Relaxed point defects in SrAl2S4 (Fddd)

Each is one defect in a periodic cell, named by the atoms that it adds and removes. Nearby atoms may have rearranged, and its site needn't be the most stable one. Unless it was free, the lattice is the bulk crystal's, which may come from another functional.

La in place of one Sr atom (Al16LaS32Sr7, charge -3), loosely relaxed in HSE06:
56
Lattice="-6.0877 10.275 0 -6.0877 -10.275 0 -6.0877 0 10.5216" pbc="T T T"
Al -4.094 -4.016 0.023
S -3.179 -1.922 0.007
Al -7.602 0.295 0.017
S -9.061 1.992 0.019
Al -11.172 -1.161 0.147
Al -1.125 1.304 0.456
S -9.164 -5.001 1.632
S -6.072 0.073 1.687
S -9.132 5.128 1.671
S -11.709 -0.674 2.197
La -11.404 2.288 2.53
Sr -7.608 -2.47 2.645
Sr -7.603 7.591 2.639
Sr -4.128 2.6 2.668
S -5.846 -4.772 3.21
S -3.03 -0.088 3.627
S -9.06 0.088 3.626
S -6.084 5.079 3.598
Al -7.249 -6.461 4.493
Al -11.187 6.216 5.137
S -9.28 -3.157 5.223
Al -10.19 -1.064 5.221
Al -10.702 -4.898 5.301
Al -4.527 -0.266 5.32
Al -13.687 0.153 5.307
Al -8.087 1.109 5.349
S -5.893 1.529 5.344
S -12.163 1.745 5.338
Al -7.588 4.869 5.291
S -8.971 6.662 5.293
S -9.385 -6.693 5.438
S -5.968 -1.952 5.375
S -12.355 -1.665 5.402
S -9.006 3.165 5.353
S -12.352 4.959 6.54
S -12.212 -5.105 6.986
S -9.154 -0.051 6.983
S -15.212 0.008 6.997
Sr -7.603 -2.598 7.847
Sr -10.757 2.631 7.793
Sr -13.747 -2.545 7.901
Sr -10.746 -7.717 7.987
S -9.163 -5.089 8.817
S -12.233 0.044 8.825
S -9.159 5.187 8.784
S -6.18 0.102 9.186
S -12.107 7.062 10.348
S -12.268 -6.845 10.371
S -12.352 -3.422 10.445
S -9.405 1.644 10.35
Al -13.727 -5.223 10.477
S -15.032 -1.526 10.489
Al -10.7 -0.186 10.488
S -12.032 3.605 10.478
Al -14.22 4.067 10.507
Al -10.659 5.4 10.458

W in place of one Al atom (Al15S32Sr8W, charge +3), loosely relaxed in r2SCAN:
56
Lattice="-6.0877 10.275 0 -6.0877 -10.275 0 -6.0877 0 10.5216" pbc="T T T"
Al -4.065 -4.064 0.045
Al -4.612 -0.268 0.045
Al -1.011 1.086 0.009
S -3.201 1.51 0.029
Al -8.097 4.058 0.002
S -6.2 -7.111 0.06
S -6.256 -3.633 0.074
S -3.186 -1.979 0.075
S -9.14 -5.136 1.691
S -12.149 -0.02 1.688
S -6.107 -0.005 1.726
S -9.114 5.118 1.738
Sr -7.796 -2.494 2.487
Sr -10.549 2.444 2.52
Sr -4.59 2.575 2.546
Sr -7.519 7.724 2.489
S -6.089 -5.071 3.536
S -9.141 -0.025 3.564
S -3.024 -0.001 3.553
S -6.079 5.162 3.562
S -12.381 -1.572 5.247
S -12.235 1.993 5.245
S -9.046 3.15 5.247
S -9.337 -6.674 5.272
Al -7.19 -6.335 5.265
Al -10.683 -4.827 5.271
S -9.206 -3.169 5.275
S -6.001 -1.884 5.269
Al -10.181 -1.123 5.258
Al -4.431 -0.075 5.27
Al -13.704 0.258 5.252
Al -8.142 1.066 5.263
S -5.952 1.564 5.274
Al -7.407 4.613 5.257
W -11.307 6.306 5.266
S -9.141 6.518 5.275
S -12.181 -5.13 6.965
S -15.178 0.019 6.97
S -9.165 -0.019 6.956
S -12.197 5.213 6.995
Sr -10.663 -7.697 8.004
Sr -13.59 -2.54 8.007
Sr -10.546 2.472 7.971
Sr -7.786 -2.459 8.064
S -9.132 -5.115 8.828
S -12.145 0.003 8.839
S -6.107 0.017 8.785
S -9.108 5.133 8.795
S -11.994 3.626 10.446
S -12.041 7.111 10.443
Al -13.739 -5.422 10.515
S -15.052 -1.495 10.461
Al -17.243 -1.078 10.466
Al -13.639 0.286 10.516
S -15.078 1.983 10.5
Al -10.597 5.409 10.489

W in place of one Al atom (Al15S32Sr8W, charge +1, atomic moments summing to 1.7 μB), loosely relaxed in r2SCAN:
56
Lattice="-6.0877 10.275 0 -6.0877 -10.275 0 -6.0877 0 10.5216" pbc="T T T"
S -6.206 -7.109 0.004
Al -7.648 -5.405 0.012
S -8.958 -1.52 0.023
Al -11.15 -1.086 0.022
Al -7.564 0.27 0.004
S -9.005 1.975 0.018
S -5.962 7.11 0.016
S -9.14 -5.135 1.707
S -12.188 0.008 1.714
S -6.067 -0.012 1.686
S -9.114 5.143 1.692
Sr -7.568 -2.556 2.607
Sr -4.552 2.522 2.574
Sr -10.65 2.563 2.6
Sr -7.654 7.753 2.564
S -6.078 -5.135 3.547
S -9.106 0.005 3.548
S -3.06 -0.007 3.565
S -6.138 5.104 3.551
S -12.332 -1.554 5.246
S -12.286 1.94 5.243
S -9.049 3.147 5.244
S -8.97 6.701 5.244
S -9.25 -6.712 5.27
Al -7.022 -6.243 5.261
W -10.689 -4.888 5.28
S -9.21 -3.127 5.275
S -5.985 -1.959 5.273
Al -10.165 -1.015 5.254
Al -4.539 -0.256 5.267
Al -13.739 0.239 5.251
Al -8.093 1.087 5.262
S -5.909 1.551 5.273
Al -7.673 4.872 5.251
Al -11.164 6.248 5.256
S -12.257 -5.194 6.979
S -15.214 0.005 6.953
S -9.125 0.003 6.969
S -12.153 5.143 6.969
Sr -7.571 -2.557 7.94
Sr -13.742 -2.529 7.927
Sr -10.653 2.563 7.886
Sr -10.638 -7.762 7.972
S -9.145 -5.143 8.795
S -12.19 0.011 8.814
S -6.07 -0.01 8.826
S -9.12 5.135 8.828
Al -10.15 -4.051 10.509
S -12.341 -3.614 10.512
S -9.253 -1.973 10.488
Al -10.692 -0.266 10.493
Al -7.106 1.087 10.519
S -9.297 1.523 10.494
S -12.003 3.613 10.512
Al -14.194 4.051 10.507
Al -10.61 5.403 10.518

W in place of one Al atom (Al15S32Sr8W, charge -1, atomic moments summing to 3 μB), loosely relaxed in r2SCAN:
56
Lattice="-6.0877 10.275 0 -6.0877 -10.275 0 -6.0877 0 10.5216" pbc="T T T"
Al -7.663 -5.393 0.016
Al -4.081 -4.05 0.03
S -6.269 -3.604 0.029
Al -11.147 -1.089 0.015
Al -7.574 0.248 0.024
S -9.013 1.963 0.022
S -8.958 -1.541 0.054
S -9.167 -5.123 1.685
S -12.194 0.002 1.707
S -6.064 -0.007 1.704
S -9.126 5.125 1.715
Sr -10.662 2.558 2.639
Sr -4.558 2.572 2.63
Sr -7.639 7.706 2.614
Sr -7.441 -2.619 2.781
S -6.267 -5.401 3.417
S -6.033 5.15 3.529
S -9.078 0.003 3.564
S -3.053 0.012 3.594
W -11.139 6.158 5.112
Al -7.17 -6.317 5.237
S -12.3 -1.524 5.248
S -8.994 3.225 5.241
Al -7.549 4.954 5.212
S -8.816 6.798 5.192
S -9.366 -6.715 5.268
Al -10.677 -4.872 5.255
S -9.233 -3.163 5.279
Al -10.119 -1.075 5.261
Al -4.518 -0.203 5.323
Al -13.714 0.242 5.265
Al -8.116 1.127 5.276
S -5.929 1.576 5.285
S -12.266 1.922 5.264
S -5.925 -1.899 5.452
S -12.173 -5.12 6.941
S -9.14 0.03 6.975
S -15.17 0.056 6.989
S -12.391 5.064 6.966
Sr -10.705 2.617 7.834
Sr -10.665 -7.686 7.92
Sr -13.739 -2.575 7.867
Sr -7.57 -2.602 7.873
S -9.185 -5.141 8.839
S -12.192 0.002 8.836
S -6.064 0 8.825
S -9.137 5.132 8.819
S -12.307 -7.103 10.499
S -9.259 -1.973 10.503
Al -10.689 -0.258 10.51
Al -7.104 1.092 10.513
S -9.298 1.532 10.496
S -12.018 3.612 10.505
Al -14.214 4.047 10.518
Al -10.63 5.408 10.506
S -12.067 7.116 10.507

W in place of one Al atom (Al15S32Sr8W, charge -3, atomic moments summing to 1.7 μB), loosely relaxed in r2SCAN:
56
Lattice="-6.0877 10.275 0 -6.0877 -10.275 0 -6.0877 0 10.5216" pbc="T T T"
Al -7.686 -5.48 0.003
S -3.158 -2.019 0.014
Al -7.599 0.188 0.035
Al -4.556 5.319 0.003
S -6.329 -3.712 0.092
S -9.043 1.869 0.127
S -5.91 3.507 0.08
Al -8.116 3.933 0.104
S -9.303 5.152 1.54
S -9.158 -5.196 1.689
S -12.222 -0.071 1.66
S -6.065 -0.07 1.682
Sr -7.58 -2.604 2.611
Sr -10.663 2.592 2.647
Sr -7.663 7.481 2.633
Sr -4.633 2.682 2.806
S -3.098 -0.056 3.535
S -9.138 0.027 3.511
S -6.113 -5.179 3.555
S -6.114 5.121 3.622
S -9.206 -3.217 4.912
S -12.35 -1.524 5.115
S -5.963 -2.037 5.247
Al -10.114 -1.211 5.189
Al -13.775 0.225 5.208
Al -8.17 1.092 5.24
S -12.425 2 5.207
Al -11.125 6.165 5.246
Al -7.265 -6.177 5.26
Al -4.538 -0.334 5.256
S -5.955 1.426 5.258
S -9.012 3.159 5.268
S -8.958 6.561 5.288
S -9.465 -6.52 5.358
Al -7.346 4.782 5.565
W -11.035 -4.64 5.835
S -15.22 -0.04 6.935
S -9.189 -0.033 6.907
S -12.176 5.106 6.942
Sr -7.849 -2.7 7.722
Sr -10.735 -7.631 7.753
S -10.793 -3.195 7.76
Sr -13.618 -2.691 7.825
Sr -10.709 2.524 7.807
S -8.9 -5.429 8.782
S -6.109 -0.085 8.767
S -12.232 0.005 8.835
S -9.159 5.031 8.816
Al -10.236 -4.035 10.024
S -12.323 -7.182 10.474
S -15.089 -1.6 10.504
Al -17.291 -1.172 10.483
Al -10.687 -0.317 10.48
Al -7.128 1.006 10.462
S -9.311 1.484 10.486
S -12.085 7.02 10.462

W in place of one Al atom (Al15S32Sr8W, charge -2, atomic moments summing to 2.1 μB), loosely relaxed in r2SCAN:
56
Lattice="-6.0877 10.275 0 -6.0877 -10.275 0 -6.0877 0 10.5216" pbc="T T T"
Al -4.073 -4.047 0.031
S -6.266 -3.612 0.017
S -8.971 -1.546 0.046
Al -11.165 -1.114 0.016
Al -4.597 -0.263 0.005
Al -7.574 0.234 0.024
S -9.012 1.95 0.014
Al -7.67 -5.393 0.057
S -9.215 -5.099 1.682
S -12.211 -0.025 1.706
S -6.066 0.015 1.708
S -9.127 5.101 1.704
Sr -10.652 2.529 2.633
Sr -4.566 2.608 2.669
Sr -7.813 7.699 2.72
Sr -7.343 -2.644 2.849
S -6.393 -5.507 3.264
S -9.082 0.01 3.562
S -3.031 0.085 3.612
S -6.088 5.185 3.586
W -11.242 6.123 4.808
Al -7.115 -6.279 5.223
S -8.985 3.208 5.233
S -9.338 -6.67 5.303
Al -10.694 -4.86 5.281
S -9.255 -3.15 5.29
S -5.869 -1.924 5.344
S -12.312 -1.513 5.258
Al -10.125 -1.065 5.26
Al -13.694 0.277 5.284
Al -8.094 1.12 5.27
S -5.909 1.57 5.311
S -12.238 1.934 5.269
Al -7.605 4.996 5.292
Al -4.483 -0.216 5.354
S -8.943 6.786 5.352
S -12.21 5.049 6.913
S -12.168 -5.107 6.983
S -9.126 0.028 6.97
S -15.129 0.135 7.02
Sr -7.471 -2.648 7.757
Sr -10.678 2.623 7.823
Sr -10.66 -7.669 7.921
Sr -13.743 -2.554 7.88
S -9.15 -5.13 8.832
S -12.178 0 8.845
S -6.059 -0.005 8.821
S -9.121 5.126 8.835
S -12.315 -7.116 10.498
S -9.251 -1.974 10.496
Al -7.107 1.077 10.514
S -9.298 1.528 10.513
S -12.017 3.592 10.509
Al -14.206 4.034 10.508
Al -10.65 5.403 10.487
S -12.095 7.101 10.496

W in place of one Al atom (Al15S32Sr8W, atomic moments summing to 2.4 μB), loosely relaxed in r2SCAN:
56
Lattice="-6.0877 10.275 0 -6.0877 -10.275 0 -6.0877 0 10.5216" pbc="T T T"
S -6.22 -7.104 0.012
Al -7.663 -5.396 0.01
Al -4.07 -4.041 0.011
S -6.263 -3.608 0.038
S -8.958 -1.528 0.035
Al -7.571 0.265 0.026
S -9.017 1.971 0.029
Al -8.126 4.052 0.007
S -9.163 -5.122 1.689
S -12.181 0.001 1.694
S -6.07 -0.012 1.707
S -9.136 5.146 1.719
Sr -10.672 2.564 2.623
Sr -4.585 2.577 2.617
Sr -7.594 7.731 2.576
Sr -7.575 -2.582 2.692
S -6.27 -5.277 3.539
S -9.109 0.023 3.556
S -3.035 0.025 3.561
S -6.063 5.173 3.553
S -12.3 -1.535 5.248
S -12.278 1.922 5.248
S -9.022 3.24 5.248
W -11.067 6.104 5.245
S -8.809 6.813 5.249
S -9.399 -6.725 5.276
Al -7.217 -6.348 5.263
Al -10.689 -4.862 5.27
S -9.229 -3.166 5.275
S -5.871 -1.987 5.281
Al -10.123 -1.079 5.258
Al -4.498 -0.217 5.273
Al -13.715 0.229 5.255
Al -8.134 1.131 5.266
S -5.94 1.536 5.277
Al -7.538 4.928 5.252
S -12.172 -5.118 6.97
S -15.189 0.038 6.966
S -9.132 0.022 6.967
S -12.338 5.013 6.971
Sr -10.67 -7.699 7.937
Sr -7.585 -2.581 7.862
Sr -13.677 -2.544 7.919
Sr -10.676 2.567 7.872
S -9.157 -5.136 8.829
S -12.189 0.013 8.839
S -6.076 0.002 8.808
S -9.129 5.136 8.816
S -9.25 -1.968 10.49
Al -17.235 -1.084 10.514
Al -10.69 -0.261 10.518
Al -7.11 1.089 10.511
S -9.301 1.531 10.505
S -12.02 3.615 10.507
Al -10.625 5.404 10.503
S -12.058 7.116 10.481

W in place of one Al atom (Al15S32Sr8W, charge +2, atomic moments summing to 0.8 μB), loosely relaxed in r2SCAN:
56
Lattice="-6.0877 10.275 0 -6.0877 -10.275 0 -6.0877 0 10.5216" pbc="T T T"
S -6.202 -7.113 0.045
Al -4.067 -4.064 0.032
S -6.258 -3.625 0.045
S -3.179 -1.98 0.044
Al -4.61 -0.269 0.03
Al -7.559 0.278 0.003
Al -1.017 1.087 0.003
S -3.208 1.515 0.015
Al -8.102 4.054 0.004
S -9.142 -5.139 1.689
S -12.161 -0.014 1.689
S -6.098 -0.011 1.719
S -9.12 5.122 1.728
Sr -7.75 -2.524 2.532
Sr -7.542 7.718 2.521
Sr -10.584 2.478 2.563
Sr -4.586 2.574 2.583
S -6.12 -5.086 3.573
S -9.135 -0.021 3.56
S -3.032 -0.001 3.556
S -6.08 5.156 3.561
S -12.363 -1.564 5.247
S -12.254 1.97 5.248
S -9.035 3.151 5.248
S -9.332 -6.688 5.274
Al -7.166 -6.314 5.267
Al -10.688 -4.857 5.27
S -9.222 -3.178 5.275
S -6.025 -1.874 5.275
Al -10.168 -1.121 5.258
Al -4.456 -0.129 5.271
Al -13.71 0.253 5.253
Al -8.134 1.072 5.265
S -5.942 1.549 5.276
Al -7.489 4.737 5.255
W -11.219 6.34 5.265
S -9 6.587 5.256
S -12.185 -5.134 6.964
S -15.185 0.018 6.968
S -9.158 -0.019 6.962
S -12.204 5.194 6.962
Sr -10.58 2.496 7.931
Sr -10.664 -7.697 7.97
Sr -13.617 -2.548 7.974
Sr -7.74 -2.5 8.017
S -9.134 -5.126 8.825
S -12.159 0.005 8.839
S -6.099 0.007 8.795
S -9.112 5.13 8.804
Al -13.738 -5.417 10.516
S -15.051 -1.508 10.486
Al -17.242 -1.084 10.484
S -15.087 1.978 10.517
S -11.999 3.616 10.468
Al -10.605 5.403 10.493
S -12.046 7.109 10.467

W in place of one Al atom (Al15S32Sr8W, charge +3), loosely relaxed in HSE06:
56
Lattice="-6.0877 10.275 0 -6.0877 -10.275 0 -6.0877 0 10.5216" pbc="T T T"
Al -4.067 -4.069 0.047
Al -4.616 -0.274 0.048
Al -1.018 1.085 0.007
S -3.207 1.506 0.033
Al -8.091 4.064 0.001
S -6.197 -7.116 0.058
S -6.258 -3.639 0.078
S -3.189 -1.983 0.076
S -9.14 -5.135 1.688
S -12.15 -0.018 1.681
S -6.112 -0.005 1.724
S -9.109 5.118 1.735
Sr -7.805 -2.492 2.479
Sr -10.539 2.435 2.511
Sr -4.588 2.571 2.547
Sr -7.514 7.724 2.48
S -6.071 -5.068 3.536
S -9.142 -0.026 3.564
S -3.022 -0.002 3.556
S -6.075 5.161 3.566
S -12.382 -1.565 5.246
S -12.232 2.007 5.246
S -9.044 3.143 5.247
S -9.334 -6.664 5.273
Al -7.188 -6.324 5.265
Al -10.679 -4.816 5.271
S -9.201 -3.162 5.275
S -6.005 -1.885 5.268
Al -10.184 -1.121 5.256
Al -4.43 -0.069 5.27
Al -13.701 0.269 5.252
Al -8.141 1.059 5.264
S -5.955 1.566 5.275
Al -7.393 4.588 5.256
W -11.341 6.313 5.266
S -9.189 6.482 5.272
S -12.179 -5.129 6.962
S -15.176 0.019 6.966
S -9.167 -0.023 6.956
S -12.175 5.214 6.996
Sr -10.663 -7.698 8.004
Sr -13.586 -2.54 8.016
Sr -10.533 2.463 7.981
Sr -7.793 -2.456 8.073
S -9.13 -5.113 8.829
S -12.146 0.005 8.843
S -6.111 0.016 8.787
S -9.104 5.132 8.8
S -11.989 3.63 10.448
S -12.042 7.114 10.44
Al -13.738 -5.43 10.518
S -15.051 -1.491 10.461
Al -17.242 -1.076 10.463
Al -13.64 0.293 10.517
S -15.078 1.99 10.497
Al -10.595 5.416 10.488

W in place of one Al atom (Al15S32Sr8W, charge +2, atomic moments summing to 0.9 μB), relaxed in HSE06:
56
Lattice="-6.0877 10.275 0 -6.0877 -10.275 0 -6.0877 0 10.5216" pbc="T T T"
S -6.2 -7.118 0.046
Al -4.071 -4.067 0.033
S -6.261 -3.631 0.05
S -3.18 -1.984 0.047
Al -4.612 -0.274 0.032
Al -7.559 0.284 0.004
Al -1.022 1.084 0.001
S -3.213 1.512 0.015
Al -8.097 4.056 0.004
S -9.14 -5.137 1.686
S -12.161 -0.012 1.686
S -6.1 -0.013 1.718
S -9.118 5.122 1.726
Sr -7.758 -2.523 2.524
Sr -7.537 7.718 2.513
Sr -10.577 2.471 2.557
Sr -4.585 2.572 2.58
S -6.111 -5.081 3.586
S -9.136 -0.022 3.563
S -3.027 -0.002 3.558
S -6.078 5.155 3.566
S -12.369 -1.564 5.246
S -12.253 1.98 5.248
S -9.038 3.147 5.248
S -9.336 -6.683 5.275
Al -7.172 -6.309 5.266
Al -10.686 -4.848 5.27
S -9.219 -3.171 5.275
S -6.012 -1.876 5.275
Al -10.174 -1.118 5.257
Al -4.449 -0.119 5.271
Al -13.707 0.26 5.253
Al -8.132 1.069 5.265
S -5.943 1.553 5.276
Al -7.486 4.726 5.255
W -11.234 6.344 5.266
S -9.026 6.564 5.255
S -12.195 5.197 6.949
S -12.184 -5.135 6.959
S -15.181 0.017 6.966
S -9.158 -0.022 6.959
Sr -10.574 2.489 7.937
Sr -10.663 -7.699 7.973
Sr -13.612 -2.548 7.98
Sr -7.748 -2.498 8.026
S -9.133 -5.125 8.829
S -12.16 0.006 8.842
S -6.102 0.006 8.795
S -9.112 5.129 8.806
Al -13.738 -5.425 10.516
S -15.049 -1.505 10.485
Al -17.24 -1.081 10.482
S -15.089 1.982 10.516
S -11.995 3.62 10.465
Al -10.603 5.409 10.494
S -12.046 7.113 10.464

W in place of one Al atom (Al15S32Sr8W, charge +1, atomic moments summing to 1.7 μB), relaxed in HSE06:
56
Lattice="-6.0877 10.275 0 -6.0877 -10.275 0 -6.0877 0 10.5216" pbc="T T T"
S -6.209 -7.112 0.029
Al -7.656 -5.413 0.001
Al -4.072 -4.055 0.019
S -6.263 -3.62 0.04
S -3.171 -1.977 0.008
Al -4.609 -0.27 0.011
Al -7.568 0.279 0.01
S -3.218 1.522 -0.001
S -9.012 1.98 0.01
Al -8.108 4.056 0.005
S -9.147 -5.13 1.688
S -12.175 -0.004 1.692
S -6.089 -0.008 1.706
S -9.127 5.135 1.719
Sr -7.565 7.715 2.549
Sr -7.677 -2.538 2.603
Sr -10.626 2.52 2.588
Sr -4.578 2.567 2.606
S -6.159 -5.157 3.545
S -9.131 0.006 3.562
S -3.043 -0.01 3.564
S -6.059 5.154 3.563
S -12.349 -1.545 5.246
S -12.27 1.957 5.248
S -9.03 3.196 5.248
S -8.912 6.676 5.248
S -9.336 -6.686 5.277
Al -7.162 -6.305 5.265
Al -10.68 -4.851 5.271
S -9.228 -3.158 5.276
S -5.963 -1.956 5.28
Al -10.161 -1.092 5.258
Al -4.496 -0.205 5.27
Al -13.725 0.252 5.253
Al -8.131 1.101 5.265
S -5.937 1.535 5.277
Al -7.512 4.83 5.253
W -11.149 6.207 5.256
S -12.169 -5.137 6.961
S -15.199 0.006 6.96
S -9.152 0.005 6.96
S -12.235 5.125 6.978
Sr -10.661 -7.706 7.949
Sr -13.646 -2.555 7.944
Sr -7.676 -2.527 7.949
Sr -10.626 2.53 7.907
S -9.142 -5.13 8.828
S -12.177 0.009 8.837
S -6.091 0.006 8.808
S -9.121 5.134 8.814
S -15.048 -1.515 10.52
Al -17.239 -1.08 10.503
Al -7.115 1.087 10.519
S -12.004 3.619 10.49
Al -10.613 5.411 10.503
S -12.054 7.117 10.477

W in place of one Al atom (Al15S32Sr8W, atomic moments summing to 2.5 μB), relaxed in HSE06:
56
Lattice="-6.0877 10.275 0 -6.0877 -10.275 0 -6.0877 0 10.5216" pbc="T T T"
S -6.219 -7.109 0.006
Al -7.665 -5.404 0.007
Al -4.076 -4.044 0.013
S -6.269 -3.612 0.038
S -8.956 -1.525 0.036
Al -7.574 0.273 0.027
S -9.021 1.977 0.031
Al -8.123 4.055 0.012
S -9.162 -5.122 1.685
S -12.183 0.005 1.69
S -6.073 -0.012 1.704
S -9.138 5.148 1.72
Sr -10.683 2.571 2.622
Sr -4.582 2.571 2.622
Sr -7.589 7.729 2.573
Sr -7.578 -2.58 2.692
S -6.258 -5.256 3.553
S -9.112 0.033 3.56
S -3.038 0.007 3.566
S -6.056 5.17 3.556
S -12.305 -1.534 5.247
S -12.282 1.931 5.248
S -9.031 3.257 5.247
W -11.034 6.071 5.245
S -8.812 6.808 5.248
S -9.401 -6.721 5.277
Al -7.218 -6.334 5.262
Al -10.684 -4.853 5.27
S -9.228 -3.155 5.275
S -5.851 -2.039 5.28
Al -10.131 -1.07 5.257
Al -4.505 -0.247 5.272
Al -13.718 0.234 5.254
Al -8.135 1.142 5.265
S -5.938 1.522 5.277
Al -7.532 4.932 5.252
S -12.166 -5.12 6.966
S -15.193 0.021 6.96
S -9.134 0.03 6.962
S -12.326 5.031 6.956
Sr -10.666 -7.704 7.932
Sr -7.587 -2.58 7.863
Sr -13.672 -2.545 7.921
Sr -10.685 2.573 7.873
S -9.155 -5.135 8.835
S -12.191 0.016 8.843
S -6.078 0.002 8.811
S -9.131 5.139 8.817
S -9.25 -1.973 10.491
Al -17.233 -1.08 10.514
Al -10.691 -0.267 10.519
Al -7.118 1.087 10.508
S -9.309 1.53 10.505
S -12.017 3.62 10.512
Al -10.625 5.412 10.503
S -12.061 7.121 10.479

W in place of one Al atom (Al15S32Sr8W, charge -1, atomic moments summing to 3.1 μB), relaxed in HSE06:
56
Lattice="-6.0877 10.275 0 -6.0877 -10.275 0 -6.0877 0 10.5216" pbc="T T T"
Al -7.664 -5.4 0.019
Al -4.086 -4.054 0.031
S -6.274 -3.606 0.033
Al -11.144 -1.084 0.014
Al -7.576 0.254 0.025
S -9.017 1.966 0.024
S -8.956 -1.539 0.054
S -9.168 -5.122 1.683
S -12.193 0.006 1.703
S -6.067 -0.009 1.702
S -9.126 5.128 1.715
Sr -10.666 2.571 2.647
Sr -4.558 2.572 2.633
Sr -7.629 7.706 2.615
Sr -7.459 -2.617 2.78
S -6.257 -5.38 3.422
S -6.032 5.148 3.532
S -9.077 0.011 3.57
S -3.054 0.002 3.601
W -11.119 6.128 5.119
Al -7.171 -6.306 5.23
S -12.301 -1.528 5.248
S -8.996 3.222 5.241
Al -7.553 4.95 5.21
S -8.825 6.793 5.189
S -9.369 -6.713 5.268
Al -10.677 -4.868 5.254
S -9.233 -3.157 5.278
Al -10.123 -1.068 5.262
Al -4.521 -0.224 5.326
Al -13.712 0.243 5.268
Al -8.105 1.128 5.28
S -5.917 1.57 5.286
S -12.271 1.927 5.263
S -5.912 -1.933 5.446
S -12.174 -5.12 6.935
S -12.391 5.078 6.949
S -15.171 0.048 6.988
S -9.139 0.034 6.972
Sr -10.711 2.626 7.826
Sr -10.666 -7.687 7.918
Sr -13.73 -2.572 7.866
Sr -7.571 -2.601 7.867
S -9.184 -5.139 8.842
S -12.192 0.006 8.842
S -6.066 0 8.828
S -9.135 5.137 8.824
S -12.307 -7.108 10.498
S -9.258 -1.979 10.507
Al -10.689 -0.265 10.513
Al -7.111 1.09 10.511
S -9.305 1.53 10.497
S -12.017 3.617 10.503
Al -14.213 4.049 10.52
Al -10.63 5.414 10.507
S -12.067 7.122 10.504

W in place of one Al atom (Al15S32Sr8W, charge -2, atomic moments summing to 2.2 μB), loosely relaxed in HSE06:
56
Lattice="-6.0877 10.275 0 -6.0877 -10.275 0 -6.0877 0 10.5216" pbc="T T T"
Al -4.074 -4.048 0.042
S -6.264 -3.614 0.018
S -8.97 -1.542 0.04
Al -11.163 -1.112 0.016
Al -4.599 -0.268 0.006
Al -7.577 0.24 0.023
S -9.014 1.955 0.013
Al -7.668 -5.395 0.066
S -9.215 -5.101 1.687
S -12.215 -0.029 1.706
S -6.068 0.021 1.704
S -9.13 5.091 1.709
Sr -10.659 2.53 2.639
Sr -4.562 2.609 2.668
Sr -7.826 7.681 2.731
Sr -7.335 -2.639 2.848
S -6.389 -5.494 3.276
S -9.079 0.014 3.57
S -3.031 0.066 3.621
S -6.09 5.177 3.593
W -11.232 6.135 4.766
Al -7.113 -6.277 5.223
S -8.984 3.222 5.23
S -9.337 -6.672 5.301
Al -10.694 -4.86 5.283
S -9.255 -3.148 5.29
S -5.847 -1.938 5.341
S -12.313 -1.522 5.256
Al -10.13 -1.061 5.262
Al -13.691 0.273 5.289
Al -8.093 1.127 5.276
S -5.909 1.578 5.309
S -12.238 1.93 5.275
Al -7.615 5.016 5.295
Al -4.491 -0.217 5.354
S -8.968 6.792 5.353
S -12.189 5.071 6.875
S -12.169 -5.115 6.981
S -9.124 0.025 6.97
S -15.135 0.11 7.018
Sr -7.462 -2.654 7.758
Sr -10.686 2.635 7.811
Sr -10.659 -7.669 7.917
Sr -13.74 -2.568 7.876
S -9.156 -5.127 8.839
S -12.181 -0.002 8.848
S -6.06 -0.005 8.825
S -9.117 5.12 8.845
S -12.315 -7.116 10.493
S -9.249 -1.974 10.499
Al -7.107 1.076 10.515
S -9.297 1.523 10.507
S -12.016 3.596 10.505
Al -14.204 4.039 10.51
Al -10.647 5.408 10.492
S -12.095 7.103 10.496

W in place of one Al atom (Al15S32Sr8W, charge -3), loosely relaxed in HSE06:
56
Lattice="-6.0877 10.275 0 -6.0877 -10.275 0 -6.0877 0 10.5216" pbc="T T T"
Al -4.052 -4.059 0.021
S -3.139 -1.979 0.017
S -8.964 -1.547 0.003
Al -11.154 -1.12 0.013
Al -4.591 -0.281 -0.001
S -3.204 1.514 0
S -5.859 3.564 0
S -5.964 7.088 0.049
Al -7.568 -5.359 0.093
S -8.958 5.11 1.62
S -9.149 -5.128 1.7
S -12.186 -0.008 1.701
S -6.075 0.001 1.689
Sr -10.625 2.56 2.639
S -5.837 -5.12 2.741
Sr -4.54 2.598 2.695
Sr -7.709 7.71 2.7
Sr -7.455 -2.675 2.935
S -9.127 -0.011 3.577
S -3.081 0.039 3.602
S -6.105 5.172 3.588
W -5.386 -4.326 4.73
S -12.397 -1.418 5.246
S -12.391 2.135 5.205
S -8.99 3.145 5.194
Al -7.677 4.962 5.245
S -9.094 6.678 5.245
Al -10.754 -4.868 5.317
S -5.949 -2.009 5.348
Al -10.204 -1.027 5.293
Al -4.549 -0.329 5.331
Al -13.752 0.402 5.266
Al -8.09 1.069 5.271
S -5.906 1.512 5.295
S -9.336 -6.611 5.358
Al -7.125 -5.9 5.421
S -9.388 -3.11 5.356
S -12.273 -5.142 6.963
S -9.158 0.041 6.979
S -15.189 0.094 6.988
S -12.012 5.136 7.227
Sr -7.419 -2.758 7.706
Sr -13.811 -2.583 7.791
Sr -10.684 2.655 7.766
Sr -10.677 -7.689 7.891
S -9.175 -5.152 8.797
S -12.164 -0.012 8.828
S -6.075 -0.036 8.826
S -9.041 5.103 8.879
S -12.315 -3.562 10.351
Al -14.124 4.039 10.42
S -12.282 -7.141 10.462
Al -13.65 0.226 10.515
Al -7.105 1.068 10.505
S -15.06 1.963 10.491
Al -10.595 5.387 10.48
